Relaxed point defects in Nb6SeS6As (Pm)

Each is one defect in a periodic cell, named by the atoms that it adds and removes. Nearby atoms may have rearranged, and its site needn't be the most stable one. Unless it was free, the lattice is the bulk crystal's, which may come from another functional.

One interstitial He atom (As4HeNb24S24Se4), relaxed in r2SCAN with the lattice free:
57
Lattice="-4.9214 0 8.454 4.7287 6.9344 8.3718 -9.4574 0 -16.7436" pbc="T T T"
Nb -8.303 1.734 -12.624
S -9.505 0 -11.142
S -6.627 1.734 -10.79
Nb -8.825 1.734 -9.343
S -11.266 1.734 -8.852
S -7.792 0.002 -7.907
S -7.792 3.466 -7.907
Nb -10.211 0 -7.45
Se -12.569 -0.001 -5.966
As -9.608 1.734 -5.547
S -5.894 1.734 -5.43
S -5.894 5.2 -5.436
Nb -7.638 0.001 -5.238
Nb -7.638 3.466 -5.238
Nb -3.569 1.734 -4.247
Nb -3.57 5.201 -4.248
Nb -10.862 0 -3.97
Nb -10.862 3.468 -3.97
Nb -6.676 1.734 -3.075
Nb -6.676 5.2 -3.078
S -8.431 0.001 -2.896
S -8.431 3.467 -2.896
S -4.773 0 -2.768
S -4.773 3.468 -2.768
S -1.886 1.734 -2.41
S -1.889 5.202 -2.41
Nb -4.091 1.734 -0.97
Nb -4.095 5.202 -0.97
S -6.529 1.734 -0.481
S -6.536 5.2 -0.48
He -9.632 1.734 0.073
S -3.062 3.469 0.465
Nb -5.48 0 0.924
Nb -5.48 3.468 0.924
Se -7.837 0 2.41
Se -7.837 3.468 2.41
As -4.877 1.734 2.826
As -4.878 5.202 2.825
S -1.168 1.734 2.934
S -1.165 5.202 2.936
Nb -2.909 3.469 3.132
Nb 1.159 5.201 4.124
Nb -6.131 -0.001 4.404
Nb -6.131 3.468 4.404
Nb -1.947 1.734 5.293
Nb -1.947 5.203 5.294
S -3.7 -0.001 5.475
S -3.7 3.468 5.475
S -0.048 3.468 5.602
S 2.84 5.2 5.962
Nb 0.633 5.2 7.402
S -1.807 5.202 7.892
S 1.667 6.933 8.837
Nb -0.753 3.467 9.294
Se -3.111 3.468 10.778
As -0.149 5.2 11.197
Nb 1.82 6.933 11.504
